Relaxed structures from a DFT study of P on Ge's site at the 30° Shockley partial in Ge (Fd-3m)

They can include metastable forms and reference structures, such as a clean host or a free molecule. Learned potentials proposed many of the starting structures, and made any amorphous part.

The defect in the perfect supercell (Ge575P, charge +1), relaxed in r2SCAN:
576
Lattice="20.8635 -19.6703 0 20.8635 19.6703 0 0 0 16.0607" pbc="T T T"
Ge 20.864 -17.21 0
Ge 23.183 -16.391 0
Ge 16.227 -13.934 -0.001
Ge 23.182 -13.933 0
Ge 18.545 -13.114 0
Ge 25.501 -13.113 0
Ge 11.591 -10.655 0
Ge 18.545 -10.655 0
Ge 25.499 -10.655 -0.001
Ge 13.909 -9.835 0
Ge 20.863 -9.835 0
Ge 27.819 -9.836 0.002
Ge 13.909 -7.377 0
Ge 20.864 -7.377 0
Ge 9.273 -6.557 0
Ge 16.227 -6.557 0
Ge 23.183 -6.556 0
Ge 30.154 -6.543 0.011
Ge 9.273 -4.098 0
Ge 16.227 -4.098 0
Ge 23.18 -4.098 0
Ge 30.125 -4.09 0.002
Ge 37.1 -4.089 0.008
Ge 4.638 -3.278 0
Ge 11.591 -3.279 0
Ge 18.544 -3.278 0
Ge 25.497 -3.276 0.001
Ge 32.447 -3.3 0.011
Ge 4.637 -0.819 0
Ge 11.591 -0.821 0
Ge 18.545 -0.819 0
Ge 25.498 -0.818 0
Ge 39.411 -0.817 0.001
Ge 0.002 0.002 0
Ge 6.955 0 0
Ge 13.909 -0.001 0
Ge 20.863 0 0
Ge 27.815 0.002 0.001
Ge 34.774 -0.001 0.002
Ge 6.954 2.458 0
Ge 13.909 2.457 0.001
Ge 20.863 2.459 0
Ge 27.817 2.461 0
Ge 34.773 2.459 -0.001
Ge 9.272 3.276 0
Ge 16.226 3.277 0.001
Ge 23.181 3.279 0
Ge 30.136 3.277 0
Ge 37.091 3.277 0
Ge 9.271 5.735 0.001
Ge 16.229 5.736 0.001
Ge 23.182 5.737 0
Ge 30.137 5.736 0
Ge 11.59 6.547 0.001
Ge 18.547 6.554 0
Ge 25.5 6.557 0
Ge 32.454 6.557 0
Ge 11.586 9.005 0.008
Ge 18.55 9.013 0.001
Ge 25.501 9.015 0
Ge 20.866 9.835 0
Ge 27.819 9.835 0
Ge 20.866 12.292 0.001
Ge 27.818 12.293 0
Ge 23.183 13.115 0.001
Ge 23.184 15.572 0.001
Ge 18.555 16.397 0.001
Ge 19.706 -16.391 2.008
Ge 19.705 -13.932 2.007
Ge 26.657 -13.935 2.008
Ge 15.068 -13.114 2.007
Ge 22.024 -13.113 2.007
Ge 15.068 -10.655 2.007
Ge 22.023 -10.655 2.007
Ge 28.974 -10.658 2.01
Ge 10.432 -9.835 2.008
Ge 17.386 -9.835 2.008
Ge 24.342 -9.835 2.007
Ge 10.432 -7.377 2.008
Ge 17.387 -7.377 2.007
Ge 24.349 -7.377 2.003
Ge 31.289 -7.382 2.018
Ge 12.75 -6.557 2.008
Ge 19.705 -6.556 2.008
Ge 26.671 -6.555 2.003
Ge 33.594 -6.543 2.002
Ge 5.796 -4.098 2.008
Ge 12.75 -4.098 2.008
Ge 19.703 -4.098 2.008
Ge 26.656 -4.098 2.007
Ge 33.617 -4.09 2.018
Ge 8.114 -3.278 2.008
Ge 15.068 -3.279 2.008
Ge 22.021 -3.277 2.008
Ge 28.971 -3.273 2.014
Ge 35.935 -3.273 2.012
Ge 1.159 -0.819 2.008
Ge 8.114 -0.82 2.008
Ge 15.068 -0.82 2.008
Ge 22.021 -0.819 2.008
Ge 28.976 -0.817 2.007
Ge 35.934 -0.815 2.01
Ge 3.478 0 2.007
Ge 10.432 0 2.008
Ge 17.385 0 2.008
Ge 24.339 0.001 2.008
Ge 31.298 -0.011 2.003
Ge 38.252 0.003 2.009
Ge 3.477 2.458 2.008
Ge 10.431 2.458 2.008
Ge 17.386 2.459 2.008
Ge 24.34 2.46 2.008
Ge 31.299 2.451 2.003
Ge 38.251 2.461 2.008
Ge 5.795 3.277 2.008
Ge 12.75 3.276 2.008
Ge 19.704 3.278 2.008
Ge 26.658 3.279 2.008
Ge 33.614 3.277 2.007
Ge 12.75 5.735 2.009
Ge 19.706 5.736 2.008
Ge 26.659 5.738 2.008
Ge 33.614 5.737 2.007
Ge 8.112 6.554 2.009
Ge 15.062 6.567 2
Ge 22.023 6.556 2.008
Ge 28.977 6.556 2.008
Ge 15.065 9.032 2.003
Ge 22.024 9.015 2.008
Ge 28.978 9.015 2.008
Ge 10.428 9.831 2.012
Ge 17.387 9.835 2.005
Ge 24.341 9.835 2.008
Ge 17.369 12.29 2.003
Ge 24.341 12.293 2.008
Ge 19.693 13.116 2
Ge 26.659 13.113 2.008
Ge 19.706 15.573 2.009
Ge 22.025 16.393 2.008
Ge 20.864 -17.211 4.015
Ge 23.182 -16.392 4.015
Ge 16.228 -13.932 4.015
Ge 23.181 -13.934 4.015
Ge 18.546 -13.113 4.015
Ge 25.499 -13.114 4.015
Ge 11.591 -10.655 4.015
Ge 18.546 -10.655 4.015
Ge 25.498 -10.656 4.015
Ge 13.909 -9.835 4.015
Ge 20.864 -9.835 4.015
Ge 27.816 -9.836 4.017
Ge 13.91 -7.377 4.016
Ge 20.867 -7.376 4.013
Ge 27.816 -7.378 4.016
Ge 9.272 -6.557 4.016
Ge 16.229 -6.557 4.016
Ge 23.187 -6.556 4.012
Ge 30.131 -6.553 4.022
Ge 9.273 -4.098 4.016
Ge 16.227 -4.098 4.015
Ge 23.181 -4.098 4.015
Ge 30.134 -4.096 4.017
Ge 37.094 -4.096 4.018
Ge 4.637 -3.279 4.015
Ge 11.591 -3.279 4.015
Ge 18.545 -3.277 4.016
Ge 25.497 -3.277 4.015
Ge 32.45 -3.274 4.022
Ge 4.636 -0.82 4.015
Ge 11.591 -0.82 4.015
Ge 18.544 -0.818 4.016
Ge 25.499 -0.819 4.015
Ge 32.456 -0.817 4.016
Ge 39.411 -0.818 4.016
Ge 0.002 0.001 4.015
Ge 6.954 -0.001 4.015
Ge 13.909 0 4.015
Ge 20.863 0.001 4.016
Ge 27.817 0.002 4.015
Ge 34.773 0.003 4.016
Ge 6.954 2.458 4.015
Ge 13.909 2.458 4.015
Ge 20.863 2.459 4.016
Ge 27.818 2.46 4.015
Ge 34.774 2.461 4.015
Ge 9.272 3.276 4.015
Ge 16.224 3.284 4.013
Ge 23.181 3.279 4.016
Ge 30.138 3.274 4.012
Ge 37.092 3.28 4.015
Ge 9.271 5.735 4.016
Ge 16.224 5.745 4.011
Ge 23.182 5.737 4.016
Ge 30.138 5.734 4.013
Ge 11.589 6.554 4.016
Ge 18.544 6.557 4.014
Ge 25.5 6.557 4.016
Ge 32.455 6.556 4.015
Ge 11.59 9.012 4.018
Ge 18.545 9.015 4.015
Ge 25.5 9.015 4.016
Ge 13.905 9.835 4.016
Ge 20.863 9.836 4.014
Ge 27.818 9.834 4.016
Ge 13.913 12.291 4.007
Ge 20.854 12.294 4.011
Ge 27.817 12.293 4.017
Ge 16.226 13.117 4.016
Ge 23.175 13.114 4.012
Ge 23.182 15.572 4.016
Ge 18.548 16.395 4.016
Ge 19.706 -16.391 6.023
Ge 19.705 -13.933 6.023
Ge 26.657 -13.935 6.023
Ge 15.069 -13.113 6.023
Ge 22.023 -13.113 6.023
Ge 15.069 -10.654 6.023
Ge 22.022 -10.655 6.023
Ge 28.975 -10.658 6.023
Ge 10.432 -9.836 6.023
Ge 17.387 -9.835 6.023
Ge 24.34 -9.835 6.023
Ge 10.432 -7.377 6.023
Ge 17.39 -7.377 6.023
Ge 24.34 -7.377 6.023
Ge 31.295 -7.379 6.022
Ge 12.75 -6.557 6.023
Ge 19.709 -6.557 6.023
Ge 26.656 -6.555 6.022
Ge 33.609 -6.554 6.022
Ge 5.795 -4.099 6.023
Ge 12.75 -4.098 6.023
Ge 19.704 -4.098 6.023
Ge 26.656 -4.098 6.022
Ge 33.616 -4.097 6.022
Ge 8.113 -3.279 6.023
Ge 15.068 -3.278 6.023
Ge 22.022 -3.278 6.023
Ge 28.972 -3.275 6.022
Ge 35.932 -3.274 6.022
Ge 1.16 -0.819 6.023
Ge 8.113 -0.82 6.023
Ge 15.068 -0.82 6.023
Ge 22.023 -0.82 6.023
Ge 28.976 -0.817 6.022
Ge 35.934 -0.817 6.023
Ge 3.478 0 6.023
Ge 10.431 -0.001 6.023
Ge 17.384 0.005 6.023
Ge 24.34 0 6.023
Ge 31.293 0.003 6.022
Ge 38.252 0.003 6.023
Ge 3.477 2.458 6.023
Ge 10.431 2.457 6.023
Ge 17.383 2.466 6.023
Ge 24.341 2.459 6.023
Ge 31.296 2.46 6.023
Ge 38.251 2.461 6.023
Ge 5.795 3.277 6.023
Ge 12.749 3.277 6.023
Ge 19.703 3.28 6.023
Ge 26.659 3.279 6.023
Ge 33.614 3.28 6.023
Ge 12.75 5.735 6.023
Ge 19.703 5.738 6.023
Ge 26.66 5.737 6.023
Ge 33.614 5.738 6.023
Ge 8.112 6.555 6.023
Ge 15.066 6.558 6.023
Ge 22.021 6.558 6.023
Ge 28.979 6.553 6.023
Ge 15.07 9.016 6.022
Ge 22.021 9.016 6.023
Ge 28.979 9.012 6.023
Ge 10.428 9.833 6.023
Ge 17.386 9.835 6.022
Ge 24.339 9.836 6.023
Ge 17.386 12.292 6.022
Ge 24.333 12.294 6.023
Ge 19.703 13.115 6.023
Ge 26.654 13.113 6.023
Ge 19.706 15.573 6.023
Ge 22.024 16.393 6.023
Ge 20.864 -17.211 8.03
Ge 23.182 -16.392 8.03
Ge 16.228 -13.932 8.03
Ge 23.181 -13.933 8.03
Ge 18.546 -13.113 8.031
Ge 25.499 -13.114 8.03
Ge 11.591 -10.655 8.031
Ge 18.546 -10.655 8.031
Ge 25.498 -10.656 8.03
Ge 13.909 -9.835 8.03
Ge 20.864 -9.835 8.031
Ge 27.816 -9.836 8.029
Ge 13.91 -7.377 8.03
Ge 20.867 -7.376 8.033
Ge 27.816 -7.378 8.029
Ge 9.272 -6.557 8.03
Ge 16.229 -6.557 8.03
Ge 23.187 -6.556 8.033
Ge 30.13 -6.553 8.023
Ge 9.273 -4.098 8.03
Ge 16.227 -4.098 8.03
Ge 23.181 -4.098 8.031
Ge 30.134 -4.096 8.028
Ge 37.094 -4.096 8.027
Ge 4.637 -3.279 8.03
Ge 11.591 -3.279 8.03
Ge 18.545 -3.277 8.03
Ge 25.497 -3.277 8.03
Ge 32.45 -3.273 8.023
Ge 4.636 -0.82 8.03
Ge 11.591 -0.82 8.03
Ge 18.545 -0.818 8.029
Ge 25.499 -0.819 8.031
Ge 32.456 -0.817 8.029
Ge 39.411 -0.818 8.03
Ge 0.002 0.001 8.03
Ge 6.954 -0.001 8.03
Ge 13.909 0 8.03
Ge 20.863 0.001 8.03
Ge 27.816 0.002 8.03
Ge 34.773 0.003 8.029
Ge 6.954 2.458 8.03
Ge 13.909 2.458 8.03
Ge 20.863 2.459 8.03
Ge 27.818 2.46 8.03
Ge 34.774 2.461 8.03
Ge 9.272 3.276 8.03
Ge 16.224 3.284 8.033
Ge 23.181 3.279 8.03
Ge 30.138 3.274 8.033
Ge 37.092 3.28 8.03
Ge 9.271 5.735 8.03
Ge 16.224 5.745 8.034
Ge 23.182 5.737 8.03
Ge 30.138 5.734 8.032
Ge 11.589 6.554 8.03
Ge 18.544 6.557 8.031
Ge 25.5 6.557 8.03
Ge 32.455 6.556 8.031
Ge 11.59 9.012 8.028
Ge 18.545 9.015 8.03
Ge 25.5 9.015 8.03
Ge 13.905 9.835 8.029
Ge 20.863 9.836 8.031
Ge 27.818 9.834 8.03
Ge 13.914 12.291 8.037
Ge 20.855 12.293 8.034
Ge 27.817 12.293 8.029
Ge 16.226 13.117 8.029
Ge 23.176 13.114 8.033
Ge 23.182 15.572 8.03
Ge 18.548 16.395 8.029
Ge 19.706 -16.391 10.038
Ge 19.705 -13.932 10.038
Ge 26.657 -13.934 10.038
Ge 15.068 -13.114 10.038
Ge 22.024 -13.113 10.038
Ge 15.068 -10.655 10.038
Ge 22.023 -10.655 10.039
Ge 28.974 -10.658 10.036
Ge 10.432 -9.835 10.038
Ge 17.387 -9.835 10.038
Ge 24.342 -9.835 10.038
Ge 10.432 -7.377 10.037
Ge 17.387 -7.377 10.038
Ge 24.349 -7.377 10.043
Ge 31.289 -7.382 10.026
Ge 12.75 -6.557 10.037
Ge 19.705 -6.556 10.038
Ge 26.671 -6.555 10.043
Ge 33.594 -6.542 10.042
Ge 5.796 -4.098 10.038
Ge 12.75 -4.098 10.038
Ge 19.703 -4.098 10.038
Ge 26.656 -4.098 10.038
Ge 33.617 -4.09 10.026
Ge 8.114 -3.278 10.038
Ge 15.068 -3.279 10.038
Ge 22.021 -3.278 10.038
Ge 28.971 -3.273 10.031
Ge 35.935 -3.273 10.033
Ge 1.159 -0.819 10.038
Ge 8.114 -0.82 10.038
Ge 15.068 -0.82 10.038
Ge 22.022 -0.819 10.038
Ge 28.976 -0.817 10.038
Ge 35.934 -0.815 10.036
Ge 3.478 0 10.038
Ge 10.432 0 10.038
Ge 17.385 0 10.037
Ge 24.339 0.001 10.037
Ge 31.298 -0.011 10.042
Ge 38.252 0.003 10.037
Ge 3.477 2.458 10.038
Ge 10.431 2.458 10.038
Ge 17.386 2.459 10.037
Ge 24.34 2.46 10.037
Ge 31.299 2.452 10.043
Ge 38.251 2.461 10.038
Ge 5.795 3.277 10.038
Ge 12.75 3.276 10.038
Ge 19.704 3.278 10.038
Ge 26.658 3.279 10.037
Ge 33.614 3.278 10.038
Ge 12.75 5.735 10.036
Ge 19.706 5.736 10.037
Ge 26.659 5.738 10.038
Ge 33.614 5.737 10.039
Ge 8.112 6.554 10.037
Ge 15.062 6.566 10.046
Ge 22.023 6.556 10.038
Ge 28.977 6.556 10.038
Ge 15.065 9.032 10.042
Ge 22.024 9.015 10.037
Ge 28.978 9.015 10.038
Ge 10.428 9.831 10.033
Ge 17.387 9.835 10.04
Ge 24.341 9.835 10.038
Ge 17.37 12.29 10.041
Ge 24.341 12.293 10.037
Ge 19.694 13.116 10.046
Ge 26.659 13.113 10.037
Ge 19.706 15.573 10.036
Ge 22.025 16.393 10.038
Ge 20.864 -17.21 12.046
Ge 23.183 -16.391 12.046
Ge 16.227 -13.934 12.046
Ge 23.182 -13.933 12.046
Ge 18.545 -13.114 12.046
Ge 25.501 -13.113 12.046
Ge 11.591 -10.655 12.046
Ge 18.545 -10.655 12.046
Ge 25.499 -10.655 12.046
Ge 13.909 -9.835 12.046
Ge 20.863 -9.835 12.046
Ge 27.819 -9.836 12.044
Ge 13.909 -7.377 12.046
Ge 20.864 -7.377 12.046
Ge 9.273 -6.557 12.045
Ge 16.227 -6.557 12.046
Ge 23.183 -6.556 12.046
Ge 30.154 -6.543 12.034
Ge 9.273 -4.098 12.046
Ge 16.227 -4.098 12.046
Ge 23.18 -4.098 12.046
Ge 30.125 -4.09 12.042
Ge 37.1 -4.089 12.037
Ge 4.638 -3.278 12.046
Ge 11.591 -3.279 12.046
Ge 18.544 -3.278 12.046
Ge 25.497 -3.276 12.045
Ge 32.447 -3.3 12.033
Ge 4.637 -0.819 12.046
Ge 11.591 -0.821 12.046
Ge 18.545 -0.819 12.045
Ge 25.498 -0.818 12.045
Ge 39.411 -0.817 12.044
Ge 0.003 0.002 12.046
Ge 6.955 0 12.046
Ge 13.909 -0.001 12.045
Ge 20.863 0 12.045
Ge 27.815 0.002 12.044
Ge 34.774 0 12.043
Ge 6.954 2.458 12.046
Ge 13.909 2.457 12.045
Ge 20.864 2.459 12.045
Ge 27.817 2.461 12.045
Ge 34.773 2.46 12.046
Ge 9.272 3.276 12.046
Ge 16.226 3.277 12.045
Ge 23.181 3.279 12.045
Ge 30.136 3.277 12.045
Ge 37.091 3.277 12.046
Ge 9.271 5.735 12.045
Ge 16.229 5.736 12.044
Ge 23.182 5.737 12.045
Ge 30.137 5.736 12.046
Ge 11.59 6.547 12.045
Ge 18.547 6.554 12.046
Ge 25.5 6.557 12.045
Ge 32.454 6.557 12.046
Ge 11.586 9.005 12.037
Ge 18.55 9.013 12.044
Ge 25.501 9.015 12.045
Ge 20.866 9.835 12.045
Ge 27.819 9.835 12.046
Ge 20.865 12.292 12.044
Ge 27.818 12.293 12.045
Ge 23.183 13.114 12.045
Ge 23.184 15.572 12.045
Ge 18.555 16.397 12.045
Ge 27.83 -7.38 12.058
Ge 32.462 -0.83 12.057
Ge 13.896 9.831 12.067
Ge 13.896 12.304 12.066
Ge 16.228 13.128 12.066
Ge 19.701 -16.397 14.053
Ge 19.702 -13.937 14.053
Ge 26.664 -13.926 14.053
Ge 15.068 -13.113 14.053
Ge 22.021 -13.116 14.053
Ge 15.068 -10.655 14.053
Ge 22.021 -10.657 14.053
Ge 28.983 -10.639 14.053
Ge 10.432 -9.835 14.053
Ge 17.386 -9.835 14.053
Ge 24.339 -9.836 14.053
Ge 10.432 -7.377 14.053
Ge 17.387 -7.377 14.053
Ge 24.34 -7.378 14.053
Ge 31.323 -7.367 14.053
Ge 12.75 -6.557 14.053
Ge 19.705 -6.556 14.053
Ge 26.659 -6.554 14.053
P 33.614 -6.556 14.052
Ge 5.796 -4.099 14.053
Ge 12.75 -4.098 14.053
Ge 19.703 -4.098 14.053
Ge 26.654 -4.096 14.053
Ge 33.614 -4.127 14.052
Ge 8.114 -3.279 14.053
Ge 15.068 -3.279 14.053
Ge 22.021 -3.277 14.053
Ge 28.97 -3.273 14.053
Ge 35.945 -3.3 14.053
Ge 1.162 -0.817 14.053
Ge 8.114 -0.82 14.053
Ge 15.068 -0.82 14.053
Ge 22.021 -0.819 14.053
Ge 28.974 -0.816 14.053
Ge 35.918 -0.83 14.053
Ge 3.48 0.003 14.053
Ge 10.432 -0.001 14.053
Ge 17.385 0 14.053
Ge 24.339 0.001 14.053
Ge 31.292 -0.001 14.053
Ge 38.245 -0.011 14.053
Ge 3.48 2.462 14.053
Ge 10.431 2.457 14.053
Ge 17.386 2.459 14.053
Ge 24.34 2.459 14.053
Ge 31.297 2.459 14.053
Ge 38.244 2.451 14.053
Ge 5.799 3.283 14.053
Ge 12.749 3.274 14.053
Ge 19.704 3.277 14.053
Ge 26.658 3.279 14.053
Ge 33.614 3.279 14.053
Ge 12.75 5.732 14.053
Ge 19.706 5.736 14.053
Ge 26.659 5.738 14.053
Ge 33.614 5.738 14.053
Ge 15.068 6.547 14.053
Ge 8.123 6.566 14.053
Ge 22.023 6.556 14.053
Ge 28.977 6.556 14.053
Ge 15.078 9.005 14.053
Ge 22.025 9.014 14.053
Ge 28.978 9.015 14.053
Ge 10.456 9.83 14.053
Ge 17.393 9.831 14.053
Ge 24.342 9.835 14.053
Ge 17.4 12.288 14.053
Ge 24.341 12.293 14.053
Ge 19.715 13.117 14.053
Ge 26.659 13.113 14.053
Ge 19.71 15.575 14.053
Ge 22.028 16.395 14.053
Ge 27.83 -7.38 16.049
Ge 32.462 -0.83 16.049
Ge 13.896 9.831 16.039
Ge 13.896 12.304 16.039
Ge 16.228 13.128 16.039
